Relaxed surfaces of InCu5Si2Se8 (C2)

Miller indices refer to the conventional cell with roughly a = 7.9 Å, b = 33.2 Å, c = 7.9 Å, beta = 90.1°. A slab's termination, or an adsorbate's site, needn't be the most stable one. Unless it was free, the lattice is the bulk crystal's, which may come from another functional.

A (131) slab (45 Cu, 9 In, 72 Se and 18 Si atoms), relaxed in r2SCAN with the first 63 atoms held:
144
Lattice="11.1749 0 0 -2.7956 18.5869 0 0 0 29.2985" pbc="T T F"
Se 4.047 0.515 11.521
Se 9.724 0.691 11.461
Se 1.248 6.716 11.527
Se 6.936 6.876 11.462
Se -1.551 12.916 11.53
Se 4.146 13.068 11.459
Cu 8.377 5.031 12.046
Cu 5.584 11.223 12.055
Cu 2.796 4.929 12.248
Cu 0 11.129 12.24
Cu 2.901 17.387 12.157
Cu 8.269 17.389 12.154
Se 1.321 3.1 12.824
Se 9.702 9.3 12.819
Se 6.911 15.507 12.816
Se 7.04 3.174 12.957
Se 4.246 9.365 12.962
Se 1.456 15.552 12.964
Cu 8.381 1.19 13.363
Cu 2.793 1.33 13.433
Cu 5.586 7.379 13.359
Cu -0.001 7.535 13.438
Cu 2.792 13.564 13.354
Cu 8.379 13.74 13.443
Se 9.924 5.511 13.912
Se 7.134 11.711 13.914
Se -1.257 17.894 13.913
Se 4.237 5.553 14.08
Se 1.437 11.744 14.079
Se 4.242 17.95 14.089
Si 0.101 3.727 14.649
Si 5.485 3.73 14.641
Si 2.689 9.925 14.644
Si 8.484 9.924 14.646
Si 5.589 16.166 14.551
Si -0.005 16.072 14.738
Se 4.265 1.89 15.22
Se 9.721 2.041 15.2
Se 1.471 8.084 15.226
Se 6.927 8.238 15.193
Se -1.328 14.284 15.237
Se 4.128 14.429 15.185
In 0 -0.001 15.891
Cu 5.587 0.002 15.893
Cu 2.793 6.19 15.888
In 8.381 6.198 15.893
Cu -0.001 12.39 15.891
In 5.586 12.392 15.892
Se 1.35 4.357 16.449
Se -1.44 10.548 16.446
Se 1.342 16.758 16.448
Se 6.837 4.196 16.514
Se 4.038 10.396 16.517
Se 6.84 16.583 16.508
Cu 2.791 2.512 17.034
Cu -0.003 8.703 17.042
Cu 2.683 14.869 17.141
Cu 8.49 14.868 17.144
Cu 8.384 2.41 17.235
Cu 5.589 8.61 17.227
Se 6.91 0.581 17.811
Se 4.115 6.781 17.806
Se 1.325 12.988 17.803
Se 6.575 5.453 7.743
Se 1.212 5.744 7.736
Se 3.803 11.663 7.743
Se -1.58 11.937 7.748
Se 6.536 17.962 7.696
Se 1.289 18.014 7.791
Cu 11.066 0.679 8.282
Cu 8.302 6.769 8.315
Cu 5.518 12.999 8.321
Cu 2.394 4.116 8.825
Se 4.377 8.046 8.847
Cu -0.425 10.285 8.828
Se 1.566 14.206 8.842
Cu 8.019 16.559 8.811
Se 7.151 1.845 8.864
Cu 8.084 4.081 8.939
Cu 5.3 10.286 8.934
Se 1.626 1.897 9.049
Cu 2.468 16.394 8.966
Se -1.21 8.077 9.098
Se 7.19 14.311 9.08
Si 2.909 0.037 9.519
Si 0.048 6.183 9.545
Si 8.42 12.4 9.545
Si 5.638 6.282 9.644
Si 8.372 0.035 9.675
Si 2.847 12.458 9.65
Se 9.919 4.404 10.301
Se 4.148 4.56 10.306
Se 7.122 10.615 10.308
Se 1.354 10.734 10.291
Se 4.302 16.803 10.339
Se -1.403 16.951 10.275
Cu 0.058 2.438 10.794
In 5.638 2.476 10.84
In 2.844 8.654 10.845
Cu 8.426 8.657 10.832
In 0.046 14.842 10.838
Cu 5.638 14.86 10.822
Se 1.537 0.585 17.91
Se 9.902 6.818 17.901
Se 7.054 13.012 17.962
Cu 8.437 11.065 18.403
Cu 0.169 4.916 18.505
Cu 2.768 11.159 18.478
Cu 0.169 17.231 18.516
Cu 5.681 5.165 18.558
Cu 5.655 17.518 18.56
Se 4.417 3.062 18.793
Se 4.445 15.387 18.805
Se 9.974 2.964 18.948
Se 1.392 9.25 18.965
Se 7.132 9.158 18.972
Se -1.274 15.372 18.996
Si 2.794 7.547 19.547
Si 0.041 1.144 19.642
Si 5.632 1.199 19.63
Si -0.031 13.487 19.594
Si 8.517 7.447 19.737
Si 5.515 13.452 19.715
In 2.19 15.796 19.928
In 2.309 3.617 20.126
Se 7.339 5.492 20.229
Se -1.228 11.643 20.18
Cu 8.143 3.202 20.328
Cu 5.258 9.618 20.261
Se 4.201 11.742 20.288
Se 7.287 17.844 20.28
Se 1.302 5.917 20.366
Cu 8.099 15.51 20.418
Se 1.344 18.195 20.384
Cu 8.271 0.545 20.765
Cu 5.493 6.688 20.759
Cu 8.299 12.964 20.989
Se 1.144 14.066 21.445
Se 1.243 1.732 21.46
Se 6.629 1.906 21.543
Se 3.887 8.113 21.463
Se 9.607 7.948 21.562
Se 6.543 14.254 21.598
In 0.602 9.794 21.78

A (131) slab (45 Cu, 9 In, 72 Se and 18 Si atoms), relaxed in r2SCAN with the first 60 atoms held:
144
Lattice="11.1749 0 0 -2.7956 18.5869 0 0 0 29.219" pbc="T T F"
Se 4.047 0.515 11.438
Se 1.248 6.716 11.444
Se -1.551 12.916 11.447
Cu 8.377 5.031 11.964
Cu 5.584 11.223 11.972
Cu 2.901 17.387 12.075
Cu 8.269 17.389 12.071
Cu 2.796 4.929 12.166
Cu 0 11.129 12.157
Se 1.321 3.1 12.741
Se 9.702 9.3 12.736
Se 6.911 15.507 12.733
Se 7.04 3.174 12.875
Se 4.246 9.365 12.879
Se 1.456 15.552 12.881
Cu 8.381 1.19 13.28
Cu 5.586 7.379 13.277
Cu 2.792 13.564 13.271
Cu 2.793 1.33 13.351
Cu -0.001 7.535 13.355
Cu 8.379 13.74 13.36
Se 9.924 5.511 13.83
Se 7.134 11.711 13.831
Se -1.257 17.894 13.83
Se 4.237 5.553 13.998
Se 1.437 11.744 13.996
Se 4.242 17.95 14.006
Si 5.589 16.166 14.469
Si 0.101 3.727 14.566
Si 5.485 3.73 14.558
Si 2.689 9.925 14.561
Si 8.484 9.924 14.563
Si -0.005 16.072 14.655
Se 4.265 1.89 15.137
Se 9.721 2.041 15.117
Se 1.471 8.084 15.144
Se 6.927 8.238 15.111
Se 4.128 14.429 15.103
Se -1.328 14.284 15.154
In 0 -0.001 15.808
Cu 5.587 0.002 15.81
Cu 2.793 6.19 15.806
In 8.381 6.198 15.81
Cu -0.001 12.39 15.808
In 5.586 12.392 15.809
Se 6.837 4.196 16.431
Se 1.35 4.357 16.366
Se 4.038 10.396 16.434
Se -1.44 10.548 16.363
Se 6.84 16.583 16.425
Se 1.342 16.758 16.366
Cu 2.791 2.512 16.951
Cu -0.003 8.703 16.959
Cu 5.589 8.61 17.144
Cu 2.683 14.869 17.059
Cu 8.49 14.868 17.062
Cu 8.384 2.41 17.153
Se 6.91 0.581 17.728
Se 4.115 6.781 17.723
Se 1.325 12.988 17.721
Se 6.565 5.433 7.66
Se 1.293 5.678 7.729
Se 3.776 11.618 7.651
Se -1.588 11.924 7.676
Se 6.784 18.095 7.697
Se 1.295 18.045 7.759
Cu 8.298 6.737 8.246
Cu 5.526 12.918 8.196
Cu 7.958 16.451 8.749
Se 7.181 1.825 8.777
Cu 2.282 3.9 8.822
Se 4.367 8.025 8.763
Cu -0.439 10.264 8.753
Cu 5.298 10.268 8.847
Se 1.585 14.22 8.763
Se 1.415 1.754 8.866
Cu 8.085 4.064 8.852
Cu 2.488 16.423 8.89
Se -1.201 8.045 9.001
Se 7.139 14.251 9.039
Si 2.831 0.082 9.441
Si 8.479 0.036 9.541
Si 0.056 6.155 9.474
Si 8.415 12.368 9.48
Si 5.602 6.237 9.556
Si 2.837 12.448 9.555
Se 9.916 4.388 10.227
Se 4.114 4.508 10.208
Se 7.117 10.579 10.234
Se 1.345 10.729 10.209
Se -1.427 16.924 10.183
Se 4.331 16.833 10.254
Cu 0.101 2.429 10.715
In 5.652 2.453 10.738
Cu 8.427 8.612 10.745
In 2.844 8.651 10.758
In 0.044 14.857 10.751
Cu 5.601 14.877 10.775
Se 9.74 0.692 11.397
Se 6.91 6.843 11.371
Se 4.135 13.047 11.371
Se 1.49 0.625 17.835
Se 9.929 6.81 17.805
Se 7.051 13.037 17.863
Cu 8.459 11.12 18.321
Cu 0.128 17.297 18.336
Cu 0.157 4.884 18.417
Cu 5.71 5.187 18.52
Cu 2.744 11.202 18.459
Cu 5.507 17.339 18.469
Se 4.416 3.082 18.715
Se 1.423 9.229 18.83
Se 9.916 2.983 18.883
Se 7.198 9.17 18.85
Se 4.181 15.346 18.862
Se -1.269 15.449 18.898
Si 5.54 1.13 19.531
Si 2.776 7.502 19.467
Si 0.058 13.659 19.538
Si -0.039 1.145 19.557
Si 5.494 13.607 19.562
Si 8.606 7.493 19.661
Se -1.211 11.792 20.048
In 2.302 3.543 20.06
Se 4.435 11.62 20.113
Se 7.195 17.824 20.144
Se 7.388 5.56 20.186
Cu 5.365 9.372 20.22
Se 1.38 18.071 20.169
Cu 8.075 3.226 20.255
Se 1.299 5.864 20.277
Cu 8.083 15.557 20.304
Cu 5.539 6.767 20.688
Cu 8.015 0.154 20.839
Cu 2.433 12.387 20.931
Cu 8.316 13.054 20.926
Se 1.167 1.697 21.383
Se 6.608 1.861 21.414
Se 3.834 8.077 21.41
Se 9.752 8.089 21.431
Se 1.172 14.23 21.422
In 3.394 16.454 21.418
In 0.696 10.108 21.49
Se 6.519 14.297 21.494

A (001) slab (30 Cu, 6 In, 48 Se and 12 Si atoms), relaxed in r2SCAN with the first 39 atoms held:
96
Lattice="7.901 0 0 -3.9505 16.59 0 0 0 30.4292" pbc="T T F"
Se 4.015 4.029 11.412
Se 4.01 15.08 11.401
Se 5.911 1.381 13.146
Cu 0 0.078 13.237
Cu 0 5.531 13.237
Cu 3.951 5.627 13.237
Se 1.955 6.925 13.157
Cu 0 10.971 13.237
In 3.951 11.057 13.237
Se -1.828 12.564 13.176
Cu 0 16.587 13.237
Se 1.991 1.381 13.328
Se 5.946 6.925 13.317
Se 1.828 12.564 13.298
Si 1.899 2.765 15.141
Cu 6.002 2.755 15.134
Se 3.886 4.029 15.061
Si -1.902 8.294 15.138
Cu 1.903 8.303 15.138
Se 3.892 15.08 15.073
Se 0.079 4.136 15.191
Se -0.087 9.674 15.231
Se 0.091 15.206 15.198
Cu -1.897 13.833 15.295
Si 1.906 13.824 15.288
Se 4.014 9.552 15.356
Se 2.116 1.511 17.128
Se 6.076 7.029 17.124
Se 1.959 12.45 17.105
In 0 0.001 17.188
Se 5.785 1.511 17.249
Cu 0 5.431 17.188
In 3.951 5.529 17.188
Cu 0 11.067 17.188
Cu 3.951 11.146 17.188
Cu 0 16.511 17.188
Se 1.825 7.029 17.252
Se -1.959 12.45 17.271
Se 3.887 9.552 19.02
Se -0.096 15.215 7.061
Se 3.658 15.275 7.272
Cu -2.125 14.353 7.924
Si 1.69 14.557 8.264
Se 6.172 7.206 8.82
Se 1.836 12.306 8.785
Se 2.453 1.49 9.133
Cu 0.26 16.339 9.195
In 0.311 0.228 9.349
Se 5.934 1.537 9.358
Se 1.879 7.05 9.405
Se -2.05 12.497 9.424
In 4.254 6.097 9.922
Cu 0.015 11.459 9.914
Cu 3.729 11.587 9.899
Cu -0.206 5.903 9.968
Cu 1.922 13.885 10.682
Cu -1.84 7.951 11.11
Se 3.87 9.558 11.099
Cu 1.973 2.529 11.19
Si -1.931 13.85 11.241
Si 6.007 2.751 11.323
Se 0.008 4.027 11.305
Si 1.881 8.298 11.323
Se -0.002 9.599 11.291
Se -0.054 15.154 11.326
Se 0.122 9.648 19.108
Si -1.963 13.775 19.14
Si 6.014 2.792 19.192
Se -0.014 4.096 19.172
Si 1.948 8.273 19.209
Cu 1.791 13.581 19.245
Se -0.129 15.159 19.179
Se 4.049 4.054 19.329
Se 3.902 15.018 19.311
Cu 1.976 2.608 19.355
Cu -1.91 8.362 19.399
Cu 3.698 0.586 20.35
Cu -0.024 0.419 20.553
Se 5.806 1.465 21.016
Se 2.161 6.842 20.981
In 3.667 11.206 21.123
Se -1.961 12.533 21.081
Se 6.227 6.79 21.186
Cu 0.31 5.288 21.35
Cu 4.22 5.52 21.317
Cu -0.193 10.75 21.272
Se 1.55 12.511 21.337
Se 1.843 1.41 21.501
Si -1.584 8.877 22.107
Cu 5.616 3.401 22.442
Si 1.67 3.525 22.387
Cu 2.199 8.668 22.499
Se 4.344 9.576 23.108
Se 3.588 4.307 23.284
Se 0.171 9.551 23.347
Se -0.221 4.159 23.409

A (13-1) slab (45 Cu, 9 In, 72 Se and 18 Si atoms), relaxed in r2SCAN with the first 66 atoms held:
144
Lattice="11.1751 0 0 2.7957 18.5869 0 0 0 29.3069" pbc="T T F"
Se 1.337 5.55 11.354
Se 4.131 11.752 11.352
Se 12.517 17.932 11.355
Se 7.055 5.606 11.495
Se 9.851 11.795 11.497
Se 7.062 18.008 11.493
Cu 5.591 16.178 12.07
Cu 5.701 3.722 12.157
Cu 11.063 3.719 12.163
Cu 2.691 9.915 12.162
Cu 8.486 9.917 12.158
Cu 11.175 16.079 12.266
Se 1.538 2.003 12.793
Se 4.339 8.197 12.793
Se 7.138 14.388 12.785
Se 7.039 1.831 12.854
Se 9.827 8.029 12.855
Se 12.614 14.234 12.856
In 0 -0.001 13.41
Cu 5.588 0.002 13.412
In 2.794 6.198 13.412
Cu 8.382 6.19 13.407
In 5.589 12.392 13.411
Cu 11.176 12.39 13.41
Se 4.252 4.157 14.11
Se 9.709 4.304 14.072
Se 7.047 10.355 14.117
Se 12.502 10.497 14.066
Se 4.249 16.544 14.103
Se 9.705 16.7 14.082
Si 8.386 2.515 14.567
Si 11.177 8.711 14.565
Si 2.789 2.423 14.748
Si 2.691 14.86 14.654
Si 8.487 14.858 14.66
Si 5.587 8.618 14.75
Se 4.136 0.639 15.215
Se 6.937 6.836 15.215
Se 9.738 13.038 15.222
Se 9.637 0.692 15.389
Se 1.25 6.886 15.388
Se 4.039 13.073 15.389
Cu 11.175 4.86 15.865
Cu 5.588 5.015 15.944
Cu 2.794 11.045 15.86
Cu 8.382 11.22 15.949
Cu 11.176 17.257 15.869
Cu 5.589 17.397 15.939
Se 6.923 3.03 16.341
Se 9.717 9.232 16.34
Se 6.928 15.413 16.342
Se 1.467 3.086 16.482
Se 4.262 9.276 16.484
Se 12.648 15.489 16.48
Cu 5.474 1.2 17.15
Cu 11.287 1.202 17.144
Cu 2.897 7.398 17.145
Cu 8.278 7.396 17.149
Cu 11.177 13.658 17.057
Cu 5.586 13.559 17.253
Se 4.239 5.509 17.842
Se 9.925 5.677 17.78
Se 7.025 11.714 17.843
Se 12.725 11.869 17.773
Se 4.246 17.899 17.841
Se 9.92 18.071 17.781
In 7.358 8.835 7.479
Se 1.818 4.344 7.728
Se 4.437 10.473 7.82
Se 10.074 10.512 7.77
Se 7.369 16.674 7.755
Se 12.764 16.814 7.816
Se 7.247 4.475 7.856
Cu 11.241 5.638 8.357
Cu 8.524 11.983 8.453
Cu 5.726 18.042 8.514
Se 7.066 0.363 8.935
Cu 11.449 3.076 8.904
Se 12.683 12.643 8.941
Se 1.11 0.735 8.987
Se 4.23 6.772 9.025
Cu 3.223 8.89 9.026
Cu 5.848 15.381 8.953
Se 9.55 6.956 9.083
Se 6.651 13.088 9.052
In 11.7 14.952 9.185
In 6.202 2.751 9.374
Si 2.88 5.093 9.608
Si 5.567 11.102 9.616
Si 2.816 17.407 9.614
Si 8.416 5.092 9.704
Si 11.122 11.039 9.69
Si 8.352 17.374 9.681
Se 9.648 3.2 10.323
Se 12.49 9.282 10.319
Se 6.966 9.429 10.329
Se 4.03 15.59 10.345
Se 3.947 3.16 10.501
Se 9.573 15.507 10.502
Cu 2.714 1.051 10.731
Cu 8.302 13.418 10.733
Cu 8.246 1.301 10.813
Cu 5.637 7.466 10.822
Cu 2.629 13.652 10.805
Cu 11.075 7.445 10.869
In 8.355 3.693 18.453
Cu 2.695 3.753 18.491
Cu 5.544 9.922 18.456
In 11.12 9.941 18.464
Cu 2.751 16.148 18.502
In 8.319 16.117 18.472
Se 9.82 1.627 19.039
Se 4.058 1.797 18.951
Se 1.442 7.867 19.026
Se 6.846 7.969 18.968
Se 9.807 14.023 18.989
Se 4.057 14.185 19.003
Si 5.579 18.569 19.627
Si 11.229 6.083 19.73
Si 5.446 6.239 19.672
Si 8.318 12.306 19.662
Si 2.756 12.402 19.754
Si 11.09 18.535 19.784
Se 4.027 10.522 20.206
Se 12.342 16.648 20.233
Cu 5.858 1.959 20.37
Cu 0.454 2.262 20.376
Se 6.68 4.317 20.369
Se 1.392 4.4 20.371
Cu 8.642 8.287 20.381
Cu 5.885 14.523 20.374
Se 6.806 16.766 20.448
Cu 3.221 8.32 20.474
Se 9.57 10.534 20.454
Cu 11.556 14.436 20.475
Cu 5.658 11.852 21.017
Cu 2.917 17.844 20.985
Cu 8.348 5.687 21.082
Se 1.765 0.678 21.546
Se 7.205 0.556 21.575
Se 4.436 6.719 21.568
Se 10.162 6.928 21.565
Se 12.76 12.828 21.562
Se 7.402 13.154 21.566
